Relaxed structures from a DFT study of these cases:
- an O vacancy near the interface of amorphous Al2O3 on amorphous InGa3Zn2O8
- an O vacancy with added 2 H near the interface of amorphous Al2O3 on amorphous InGa3Zn2O8

They can include metastable forms and reference structures, such as a clean host or a free molecule. Learned potentials proposed many of the starting structures, and made any amorphous part.

A periodic cell (Al52Ga30H2In10O157Zn20, charge +2), relaxed in HSE06:
271
Lattice="11 0 0 0 11 0 0 0 25.3497" pbc="T T T"
Ga 8.357 3.962 0.221
O 7.871 9.377 0.206
O 0.276 9.915 0.276
In 2.531 3.913 0.395
O 5.575 7.19 0.578
Zn 7.526 0.312 0.706
Zn 3.583 0.704 0.69
Ga 5.542 5.251 0.932
Ga 9.585 9.104 0.918
Ga 3.462 7.351 0.955
O 3.688 5.478 1.105
O 8.94 5.524 1.111
O 5.823 3.219 1.196
In 10.983 6.213 1.236
O 1.534 7.732 1.157
O 8.979 2.894 1.599
O 0.341 1.021 1.739
O 2.984 2.335 1.669
Zn 10.927 2.906 1.667
O 3.287 10.13 1.733
Zn 1.447 9.697 1.879
O 8.977 10.562 2.133
O 6.278 0.387 2.201
O 0.734 4.51 2.344
O 9.878 7.818 2.312
Ga 6.053 2.132 2.62
Zn 8.301 6.446 2.741
O 3.958 7.834 2.723
O 5.997 5.56 2.756
O 7.24 8.043 3.035
Ga 10.283 0.413 3.124
Zn 8.679 3.718 3.272
Ga 5.624 7.324 3.328
Ga 3.873 9.923 3.436
Ga 2.834 2.068 3.453
In 7.293 10.037 3.462
O 0.374 9.871 3.572
O 7.276 2.496 3.949
O 4.658 2.597 3.852
Zn 4.776 4.627 3.881
O 0.951 6.77 3.873
Ga 10.711 8.117 3.94
O 2.901 0.405 4.12
Ga 1.263 4.866 4.069
Zn 2.806 7.178 4.248
O 10.004 1.867 4.272
O 8.691 5.289 4.296
O 5.431 9.791 4.384
O 1.763 2.999 4.575
O 3.109 5.257 4.666
O 8.608 10.723 4.949
O 2.965 8.951 4.979
O 5.162 7.257 5.141
Zn 1.617 10.383 5.064
Ga 8.309 1.57 5.206
Ga 5.481 2.515 5.556
O 5.901 4.319 5.609
O 10.028 8.071 5.609
Zn 10.707 2.951 5.83
O 0.521 4.747 5.81
Ga 4.61 8.885 5.938
O 6.651 1.236 6.146
In 7.804 5.029 6.192
Zn 4.802 5.899 6.394
O 8.764 2.908 6.496
In 2.438 3.913 6.502
Zn 10.741 6.39 6.546
O 4.045 2.491 6.735
In 9.092 9.613 6.677
O 0.64 10.361 6.669
O 4.523 10.472 6.971
O 7.074 9.221 7.205
Ga 6.289 10.861 7.35
O 0.941 2.532 7.432
O 9.169 5.821 7.466
O 1.326 7.099 7.452
Zn 1.537 0.69 7.691
O 3.638 5.121 7.743
O 6.301 6.063 7.652
O 4.21 8.073 7.743
Ga 0.905 8.813 7.712
O 8.835 0.281 8.112
Ga 4.432 1.947 8.439
O 10.155 8.879 8.367
In 7.999 2.224 8.456
Zn 2.867 6.756 8.646
Ga 3.854 9.809 8.639
O 6.095 1.166 8.713
In 6.157 7.876 8.729
O 3.122 0.766 8.859
Ga 5.406 4.864 8.905
O 2.055 9.491 8.934
O 7.074 4.001 8.983
Zn 8.786 5.053 9.146
Ga 0.305 2.749 9.188
O 9.597 3.24 9.538
O 5.429 9.706 9.649
O 0.234 0.911 9.691
O 4.455 3.318 9.66
Ga 9.564 0.039 9.825
O 1.534 3.951 9.847
Ga 9.508 7.984 9.769
O 4.874 6.322 9.977
O 7.762 7.543 9.965
Zn 1.894 0.052 10.312
O 9.988 6.309 10.404
Zn 6.269 0.248 10.571
O 8.185 1.068 10.609
O 2.134 6.904 10.641
Ga 3.016 3.312 10.786
O 9.806 9.504 10.929
In 0.713 5.426 11.153
O 2.913 9.839 11.369
O 2.427 1.722 11.526
Zn 8.179 6.427 11.515
Ga 4.294 6.294 11.707
In 9.043 2.658 11.784
Ga 2.172 8.3 11.874
O 7.994 4.543 11.994
O 3.373 4.657 12.017
O 5.333 0.992 12.116
O 10.835 3.663 12.053
Zn 3.699 0.119 12.555
O 6.044 6.489 12.559
Ga 9.827 9.092 12.745
O 10.344 1.114 12.812
Ga 1.126 1.453 12.845
O 3.529 7.501 12.935
O 8.447 7.817 12.919
O 0.593 8.311 12.96
Al 6.805 4.953 13.167
O 0.753 5.654 13.279
Ga 6.203 1.909 13.414
O 5.661 3.671 13.468
O 2.021 0.039 13.624
O 8.023 1.951 13.611
Ga 6.71 8.12 13.571
Al 0.209 4.068 13.746
Zn 3.748 4.007 13.763
O 6.487 9.907 13.775
O 1.478 2.847 13.979
Al 0.696 7.067 14.257
O 9.673 10.011 14.324
Ga 9.411 0.929 14.503
H 9.756 4.09 14.514
O 7.348 5.643 14.705
Al 3.723 7.502 14.756
O 4.13 5.682 14.997
O 5.7 7.586 15.108
O 5.573 1.4 15.152
O 10.257 7.241 15.23
O 3.371 9.248 15.162
O 2.072 6.854 15.294
Al 2.019 10.435 15.263
Al 6.459 10.786 15.277
O 3.263 3.425 15.615
Al 8.664 6.485 15.648
O 10.528 2.023 15.725
Al 5.763 5.807 15.712
Al 1.544 2.536 15.801
Al 9.913 8.972 15.775
O 8.066 0.283 15.912
O 0.844 4.323 15.871
Al 2.534 5.195 15.902
H 7.52 2.514 15.987
O 8.243 8.22 16.041
O 2.265 0.966 16.111
O 0.599 9.632 16.072
Al 4.772 2.669 16.239
Al 10.147 3.697 16.351
O 5.804 4.128 16.469
O 5.749 9.784 16.519
O 8.97 5.027 16.634
Al 6.595 8.216 16.789
Al 4.101 9.302 16.806
O 7.837 2.671 16.888
O 6.809 6.335 17.143
O 4.222 7.599 17.131
Al 7.362 4.413 17.313
Al 7.98 0.983 17.544
O 2.745 5.308 17.639
O 2.855 10.138 17.596
O 4.342 1.895 17.722
O 1.541 2.636 17.805
Al 1.116 9.549 17.834
Al 2.702 0.964 17.967
O 10.099 3.341 18.141
Al 3.013 6.973 18.23
O 1.498 7.853 18.215
O 10.336 9.031 18.291
O 6.563 0.475 18.401
O 9.446 0.735 18.456
Al 1.513 4.341 18.487
O 6.97 8.472 18.504
O 0.964 0.234 18.577
Al 10.944 1.815 18.569
O 0.23 5.538 18.585
Al 7.379 6.769 18.936
O 7.632 4.678 19.027
Al 9.568 4.898 19.047
O 9.13 6.703 18.989
Al 10.871 7.31 18.96
Al 5.193 1.434 19.267
Al 9.584 10.21 19.404
O 4.737 9.281 19.573
Al 6.448 9.918 19.568
O 3.431 0.826 19.706
O 3.578 6.74 19.856
O 6.054 2.822 20.145
O 6.078 6.359 20.066
O 2.073 4.234 20.177
O 0.559 1.94 20.25
O 8.094 10.13 20.254
Al 1.093 0.171 20.479
Al 6.221 4.614 20.542
O 2.102 9.681 20.545
Al 5.008 7.774 20.608
O 5.769 0.379 20.683
O 9.899 4.625 20.749
O 0.293 7.371 20.678
Al 3.808 10.313 20.725
O 10.541 10.378 20.821
Al 3.091 5.49 20.971
Al 1.421 2.997 21.309
O 4.505 4.534 21.425
O 6.397 8.68 21.353
Al 6.68 1.726 21.501
Al 1.785 8.139 21.545
Al 0.175 5.77 21.63
O 3.699 8.33 21.83
Al 7.74 9.601 21.907
O 8.342 2.333 21.971
O 7.272 4.853 22.021
O 1.939 6.284 22.02
Al 8.922 4.159 22.172
O 1.126 0.431 22.264
O 2.8 2.421 22.282
O 0.588 4.015 22.436
O 3.981 10.906 22.503
Al 10.73 10.213 22.615
Al 4.256 3.319 22.68
O 9.207 9.06 22.725
O 7.218 0.121 22.839
O 9.886 6.01 22.816
O 5.721 2.365 22.862
O 0.903 8.845 23.03
Al 2.581 0.809 23.071
O 5.104 6.489 23.184
Al 6.638 5.795 23.399
Al 4.293 7.982 23.442
Al 8.556 1.401 23.487
Al 5.468 10.87 23.506
Al 9.345 7.474 23.553
O 10.05 0.502 23.875
O 9.328 3.718 23.937
O 7.65 7.141 23.971
O 5.526 9.175 24.033
Al 0.087 3.987 24.091
O 4.141 3.49 24.423
O 2.98 8.059 24.605
O 2.149 0.556 24.713
Al 5.78 2.584 24.79
O 6.688 4.624 24.792
Al 1.138 8.412 24.777
O 5.176 0.861 24.929
O 7.584 1.916 24.877
O 0.97 5.173 25.019
O 10.353 7.724 24.986
Al 6.668 8.222 25.014
O 0.582 2.616 25.076
Al 0.448 0.774 25.241

A periodic cell (Al52Ga30H2In10O157Zn20, charge +1, net moment 1 μB), relaxed in HSE06:
271
Lattice="11 0 0 0 11 0 0 0 25.3497" pbc="T T T"
Ga 8.368 3.946 0.234
O 7.867 9.369 0.22
O 0.274 9.903 0.275
In 2.534 3.906 0.406
Zn 7.531 0.31 0.714
Zn 3.587 0.693 0.684
O 5.602 7.192 0.678
Ga 9.582 9.091 0.924
Ga 5.544 5.245 0.954
Ga 3.445 7.339 0.984
O 3.687 5.47 1.125
O 5.799 3.199 1.205
O 8.943 5.5 1.154
In 10.977 6.198 1.244
O 1.517 7.721 1.176
O 8.983 2.869 1.608
O 0.339 1 1.737
O 2.973 2.318 1.676
Zn 10.933 2.888 1.664
O 3.283 10.122 1.738
Zn 1.438 9.701 1.883
O 8.973 10.548 2.144
O 6.279 0.376 2.21
O 9.872 7.808 2.322
O 0.736 4.492 2.35
Ga 6.048 2.121 2.631
O 5.988 5.535 2.788
Zn 8.301 6.428 2.779
O 3.934 7.823 2.751
Ga 10.279 0.401 3.13
O 7.243 8.018 3.094
Zn 8.689 3.695 3.283
Ga 5.612 7.308 3.332
Ga 3.854 9.898 3.447
Ga 2.83 2.05 3.461
In 7.284 10.021 3.476
O 0.37 9.859 3.581
O 4.652 2.579 3.867
Zn 4.769 4.611 3.915
O 0.941 6.748 3.89
O 7.276 2.483 3.957
Ga 10.707 8.104 3.951
O 2.887 0.385 4.127
Ga 1.253 4.841 4.082
O 9.998 1.851 4.282
O 8.69 5.257 4.323
Zn 2.793 7.157 4.288
O 5.416 9.764 4.388
O 1.757 2.977 4.583
O 3.095 5.232 4.688
O 2.946 8.939 5.002
O 8.606 10.703 4.957
Zn 1.603 10.377 5.087
Ga 8.299 1.546 5.217
O 5.13 7.232 5.153
Ga 5.469 2.492 5.574
O 5.891 4.296 5.64
O 10.015 8.049 5.617
O 0.51 4.717 5.822
Zn 10.704 2.92 5.853
Ga 4.595 8.862 5.954
O 6.633 1.196 6.131
In 7.798 4.987 6.221
Zn 4.79 5.891 6.434
O 8.758 2.869 6.519
In 2.432 3.896 6.521
Zn 10.725 6.365 6.553
In 9.092 9.595 6.693
O 0.597 10.339 6.674
O 4.037 2.477 6.753
O 4.513 10.447 6.978
O 7.068 9.203 7.208
O 1.323 7.083 7.427
Ga 6.277 10.84 7.361
O 0.948 2.505 7.451
O 9.17 5.774 7.482
Zn 1.505 0.637 7.746
O 6.294 6.048 7.678
Ga 0.88 8.785 7.716
O 3.618 5.113 7.772
O 4.196 8.047 7.775
O 8.854 0.255 8.118
O 10.14 8.839 8.396
Ga 4.429 1.935 8.459
In 8.017 2.196 8.497
O 6.099 1.161 8.709
Zn 2.817 6.725 8.69
In 6.155 7.867 8.747
Ga 3.844 9.793 8.653
O 3.131 0.747 8.877
Ga 5.421 4.852 8.941
O 2.031 9.511 8.906
O 7.092 3.985 8.992
Ga 0.327 2.733 9.207
Zn 8.802 5.037 9.186
O 9.621 3.22 9.578
O 5.439 9.706 9.634
O 0.25 0.885 9.69
O 4.459 3.314 9.671
Ga 9.583 0 9.835
Ga 9.513 7.965 9.83
O 1.517 3.954 9.889
O 4.906 6.299 10.034
O 7.751 7.564 9.999
Zn 1.909 0.033 10.348
O 9.951 6.268 10.429
Zn 6.288 0.231 10.572
O 8.202 1.048 10.586
O 2.008 6.901 10.61
Ga 3.02 3.33 10.803
O 9.839 9.489 10.965
In 0.662 5.395 11.237
O 2.945 9.781 11.343
O 2.426 1.726 11.502
Zn 8.106 6.418 11.545
In 9.087 2.627 11.796
Ga 4.444 6.234 11.797
Ga 2.201 8.241 11.873
O 8.038 4.506 12.007
O 3.397 4.66 12.04
O 5.333 0.962 12.1
O 10.864 3.62 12.183
Zn 3.709 0.084 12.533
O 6.154 6.417 12.63
O 10.364 1.052 12.812
Ga 1.126 1.491 12.832
Ga 9.881 9.093 12.803
O 3.584 7.461 12.925
O 8.506 7.81 12.937
O 0.642 8.313 13
Al 6.936 4.857 13.293
O 0.676 5.667 13.342
Ga 6.196 1.875 13.411
O 8.027 1.792 13.512
O 5.671 3.645 13.465
O 2.03 0.04 13.559
Ga 6.81 8.114 13.657
Zn 3.76 3.977 13.78
O 6.553 9.9 13.812
Al 0.243 4.069 13.916
O 1.537 2.831 13.992
Al 0.701 7.086 14.316
H 7.972 3.415 14.36
O 9.716 9.978 14.399
Ga 9.434 0.873 14.524
H 9.713 4.043 14.613
O 7.416 5.702 14.787
Al 3.757 7.486 14.767
O 4.178 5.672 15.021
O 5.574 1.371 15.13
O 5.717 7.597 15.13
O 3.399 9.256 15.12
Al 2.054 10.45 15.19
O 2.112 6.843 15.287
O 10.307 7.278 15.347
Al 6.505 10.804 15.301
O 3.314 3.42 15.626
O 10.574 1.961 15.731
Al 1.566 2.524 15.819
O 0.87 4.299 15.823
Al 5.8 5.816 15.762
Al 8.724 6.514 15.756
O 8.107 0.3 15.924
Al 2.556 5.172 15.903
Al 9.957 9.003 15.93
O 0.685 9.655 16.045
O 2.327 0.951 16.069
O 8.252 8.244 16.065
Al 4.844 2.674 16.205
Al 9.878 3.511 16.416
O 5.866 4.12 16.495
O 5.764 9.804 16.536
O 9.041 5.114 16.804
Al 6.611 8.235 16.794
Al 4.112 9.311 16.763
O 8.19 2.807 16.953
O 4.169 7.609 17.102
O 6.789 6.384 17.186
Al 7.419 4.355 17.337
Al 8.054 1.148 17.484
O 2.651 5.308 17.64
O 2.933 10.171 17.619
O 4.407 1.914 17.688
O 1.626 2.578 17.778
Al 1.186 9.607 17.783
Al 2.773 1.001 17.933
O 10.285 9.103 18.127
O 10.403 3.451 18.201
Al 2.955 6.973 18.199
O 1.488 7.939 18.236
O 6.64 0.584 18.363
Al 1.311 4.328 18.402
O 9.489 0.803 18.462
O 6.956 8.521 18.506
O 1.005 0.216 18.59
Al 0.033 1.8 18.575
O 0.208 5.697 18.587
Al 7.354 6.808 18.947
Al 9.565 5.028 18.999
O 9.101 6.829 19.046
Al 10.853 7.411 18.961
O 7.638 4.749 19.052
Al 5.241 1.515 19.235
Al 9.575 10.25 19.354
Al 6.477 10.027 19.459
O 4.798 9.338 19.627
O 3.489 0.902 19.679
O 3.56 6.778 19.817
O 6.07 2.883 20.143
O 1.986 4.247 20.109
O 6.06 6.402 20.086
O 8.09 10.115 20.237
O 0.588 1.903 20.267
Al 1.105 0.147 20.487
Al 6.229 4.667 20.545
O 5.807 0.437 20.646
Al 5.009 7.819 20.627
O 2.188 9.722 20.589
O 9.888 4.684 20.706
O 0.29 7.462 20.678
Al 3.869 10.43 20.693
O 10.557 10.327 20.778
Al 3.047 5.489 20.874
Al 1.41 3.025 21.283
O 4.469 4.57 21.402
Al 6.68 1.787 21.501
Al 1.822 8.145 21.544
O 6.38 8.622 21.506
Al 0.152 5.814 21.572
O 3.7 8.231 21.875
Al 7.726 9.589 21.894
O 8.35 2.348 21.984
O 7.277 4.872 22.035
O 1.907 6.259 21.964
Al 8.954 4.205 22.165
O 1.115 0.403 22.276
O 2.785 2.438 22.273
O 0.527 3.996 22.417
O 4.007 10.927 22.49
Al 10.729 10.184 22.598
Al 4.236 3.363 22.675
O 9.202 9.062 22.72
O 7.207 0.113 22.843
O 9.873 6.031 22.782
O 5.72 2.427 22.856
O 0.91 8.829 23.037
Al 2.58 0.813 23.057
Al 6.656 5.776 23.439
O 5.094 6.415 23.367
Al 8.542 1.375 23.479
Al 4.297 7.928 23.48
Al 5.473 10.828 23.522
Al 9.337 7.479 23.551
O 10.042 0.486 23.869
O 9.327 3.765 23.952
O 7.66 7.124 24.017
Al 0.09 3.975 24.085
O 5.49 9.153 24.101
O 4.124 3.483 24.427
O 2.971 8.035 24.633
O 2.154 0.553 24.705
Al 5.776 2.589 24.784
O 6.7 4.6 24.829
Al 1.133 8.397 24.783
O 5.178 0.861 24.916
O 7.588 1.908 24.876
O 0.971 5.159 25.023
O 10.347 7.711 24.989
Al 6.66 8.201 25.048
O 0.571 2.601 25.074
Al 0.445 0.759 25.227

A periodic cell (Al52Ga30H2In10O157Zn20, charge +1, net moment 1 μB), relaxed in HSE06:
271
Lattice="11 0 0 0 11 0 0 0 25.3497" pbc="T T T"
Ga 8.383 3.965 0.247
O 7.887 9.39 0.225
O 0.299 9.93 0.292
In 2.555 3.909 0.396
Zn 7.545 0.328 0.709
Zn 3.614 0.69 0.661
O 5.619 7.198 0.677
Ga 9.6 9.111 0.935
Ga 5.558 5.251 0.951
Ga 3.457 7.344 0.977
O 3.702 5.475 1.121
O 5.819 3.205 1.203
O 8.957 5.516 1.164
In 10.991 6.217 1.245
O 1.533 7.737 1.182
O 8.984 2.882 1.623
O 0.358 1.024 1.75
O 2.994 2.316 1.656
Zn 10.931 2.906 1.663
O 3.29 10.137 1.734
Zn 1.45 9.704 1.902
O 8.98 10.566 2.149
O 6.275 0.369 2.191
O 0.74 4.504 2.344
O 9.874 7.819 2.327
Ga 6.038 2.111 2.621
O 3.943 7.829 2.74
O 5.99 5.526 2.787
Zn 8.314 6.424 2.795
Ga 10.289 0.414 3.128
O 7.245 8.014 3.091
Zn 8.667 3.68 3.306
Ga 5.616 7.299 3.321
Ga 2.814 2.037 3.434
Ga 3.854 9.903 3.443
In 7.277 10.018 3.459
O 0.361 9.86 3.586
O 4.637 2.559 3.852
Zn 4.756 4.591 3.891
O 0.931 6.749 3.887
O 7.257 2.454 3.961
Ga 10.699 8.106 3.961
O 2.868 0.381 4.123
Ga 1.243 4.843 4.075
O 9.97 1.838 4.298
O 8.662 5.243 4.346
Zn 2.789 7.155 4.259
O 5.412 9.777 4.388
O 1.747 2.971 4.555
O 3.087 5.23 4.671
O 2.939 8.934 4.979
O 8.569 10.681 4.97
O 5.127 7.227 5.135
Zn 1.598 10.366 5.092
Ga 8.268 1.519 5.231
Ga 5.433 2.463 5.567
O 5.855 4.265 5.627
O 9.975 8.01 5.613
O 0.48 4.693 5.806
Zn 10.644 2.919 5.853
Ga 4.586 8.855 5.938
O 6.602 1.187 6.158
In 7.749 4.972 6.238
Zn 4.738 5.869 6.382
O 8.716 2.843 6.536
In 2.392 3.842 6.491
Zn 10.669 6.319 6.56
O 3.992 2.429 6.737
In 9.024 9.546 6.683
O 0.545 10.295 6.652
O 4.462 10.442 6.972
O 6.991 9.163 7.175
O 0.885 2.467 7.432
O 1.282 7.037 7.406
Ga 6.231 10.814 7.364
O 9.132 5.72 7.522
O 6.244 6.011 7.644
Zn 1.432 0.596 7.727
O 3.583 5.056 7.723
O 4.14 8.027 7.721
Ga 0.819 8.734 7.689
O 8.749 0.199 8.12
Ga 4.354 1.889 8.448
O 10.075 8.776 8.372
In 7.934 2.162 8.495
Ga 3.774 9.759 8.626
O 6.024 1.124 8.722
Zn 2.787 6.675 8.658
In 6.079 7.826 8.709
O 3.043 0.717 8.876
Ga 5.319 4.804 8.883
O 1.965 9.469 8.879
O 6.996 3.949 8.992
Ga 0.235 2.686 9.175
Zn 8.705 5.005 9.24
O 9.538 3.17 9.596
O 5.364 9.657 9.611
O 0.149 0.839 9.659
O 4.355 3.263 9.667
Ga 9.453 7.878 9.798
Ga 9.489 10.945 9.832
O 1.419 3.891 9.885
O 4.739 6.276 9.914
O 7.677 7.529 9.965
Zn 1.793 10.99 10.32
O 9.87 6.216 10.459
Zn 6.207 0.172 10.557
O 8.118 0.983 10.6
O 1.935 6.831 10.556
Ga 2.91 3.246 10.8
O 9.799 9.413 10.933
In 0.588 5.338 11.23
O 2.85 9.758 11.301
O 2.283 1.67 11.541
Zn 7.821 6.46 11.571
Ga 4.351 6.136 11.695
In 9.03 2.609 11.784
Ga 2.174 8.18 11.78
O 8.049 4.457 12.015
O 3.297 4.58 12.023
O 5.241 0.813 12.126
O 10.843 3.551 12.258
O 6.019 6.11 12.436
Zn 3.537 0.092 12.494
Ga 9.944 8.962 12.738
O 10.188 0.926 12.774
O 3.559 7.425 12.819
Ga 0.951 1.434 12.884
O 0.651 8.232 12.947
O 8.466 7.796 12.954
Al 6.826 4.75 13.192
O 0.802 5.626 13.322
Ga 6.085 1.75 13.418
O 7.898 1.873 13.486
O 5.622 3.522 13.486
O 1.909 10.989 13.562
Zn 3.77 4.013 13.768
Al 0.299 4.07 13.958
O 6.969 10.265 14.011
O 1.366 2.678 14.127
Ga 7.235 8.47 14.14
Ga 8.915 0.484 14.171
H 9.591 4.988 14.313
Al 0.765 7.054 14.302
O 9.707 9.812 14.371
Al 3.819 7.51 14.611
H 9.682 3.856 14.663
O 7.366 5.558 14.705
O 4.213 5.71 14.979
O 5.759 7.643 15.018
O 3.452 9.28 15.066
O 5.538 1.402 15.207
Al 2.099 10.502 15.205
O 2.191 6.914 15.264
O 10.385 7.302 15.354
Al 8.829 6.375 15.496
O 3.301 3.479 15.6
Al 6.528 10.985 15.578
Al 5.839 5.786 15.687
O 0.89 4.405 15.777
Al 1.569 2.547 15.946
Al 2.579 5.233 15.901
O 8.166 8.137 15.872
O 8.212 0.366 15.991
Al 10.057 8.981 15.985
O 0.75 9.682 16.039
O 2.438 0.991 16.092
Al 4.82 2.736 16.221
O 10.843 2.013 16.412
O 5.889 4.124 16.483
O 5.793 9.769 16.537
Al 9.934 3.524 16.626
O 9.066 5.138 16.741
Al 4.131 9.315 16.709
Al 6.504 8.13 16.83
O 8.236 2.867 17.054
O 6.755 6.34 17.178
O 4.326 7.655 17.169
Al 7.438 4.431 17.337
Al 8.171 1.214 17.55
O 2.703 5.379 17.64
O 3.013 10.188 17.611
O 4.474 1.965 17.714
Al 1.27 9.649 17.767
O 1.81 2.69 17.858
Al 2.857 1.042 17.958
O 10.297 9.121 18.046
Al 3.048 7.024 18.228
O 1.563 7.992 18.246
O 6.689 0.582 18.28
Al 0.107 1.835 18.389
O 10.473 3.567 18.361
Al 1.388 4.387 18.474
O 7.02 8.516 18.467
O 1.079 0.245 18.55
O 9.533 0.829 18.558
O 0.278 5.765 18.605
Al 7.418 6.809 18.952
Al 10.921 7.449 18.971
O 7.703 4.824 19.058
Al 9.638 5.089 19.076
O 9.164 6.88 19.072
Al 5.312 1.547 19.238
Al 9.609 10.252 19.349
Al 6.537 10.053 19.404
O 3.589 0.898 19.681
O 4.887 9.354 19.667
O 3.61 6.816 19.859
O 6.136 2.932 20.134
O 6.113 6.439 20.097
O 0.654 1.934 20.187
O 2.023 4.321 20.171
O 8.125 10.055 20.221
Al 1.118 0.199 20.452
O 5.945 0.482 20.61
Al 6.268 4.709 20.563
O 2.211 9.761 20.576
O 0.348 7.496 20.693
Al 5.075 7.842 20.676
Al 3.891 10.419 20.695
O 9.927 4.758 20.771
O 10.603 10.32 20.758
Al 3.093 5.539 20.931
Al 1.424 3.034 21.268
O 4.518 4.599 21.416
Al 6.742 1.836 21.494
Al 0.208 5.854 21.622
Al 1.859 8.193 21.559
O 6.416 8.601 21.611
O 3.733 8.304 21.886
Al 7.759 9.598 21.9
O 8.4 2.38 22.002
O 1.956 6.316 22.02
O 7.315 4.905 22.053
O 1.133 0.451 22.247
Al 8.99 4.238 22.201
O 2.819 2.457 22.252
O 0.57 4.007 22.433
O 4.058 10.966 22.468
Al 10.766 10.214 22.587
Al 4.269 3.371 22.665
O 9.243 9.087 22.723
O 5.761 2.448 22.846
O 9.937 6.068 22.84
O 7.254 0.125 22.853
Al 2.608 0.835 23.031
O 0.95 8.88 23.049
Al 6.674 5.809 23.449
O 5.112 6.452 23.354
Al 8.574 1.385 23.485
Al 4.322 7.969 23.491
Al 5.514 10.849 23.515
Al 9.359 7.513 23.572
O 10.08 0.506 23.87
O 9.355 3.797 23.975
O 7.685 7.146 24.038
Al 0.119 3.999 24.096
O 5.499 9.189 24.139
O 4.152 3.498 24.416
O 2.989 8.056 24.638
O 2.178 0.569 24.68
Al 5.804 2.61 24.777
O 6.715 4.618 24.829
Al 1.155 8.428 24.793
O 5.207 0.884 24.905
O 7.616 1.928 24.877
O 1 5.18 25.032
O 10.371 7.748 25.005
O 0.597 2.62 25.085
Al 6.678 8.223 25.061
Al 0.477 0.778 25.231
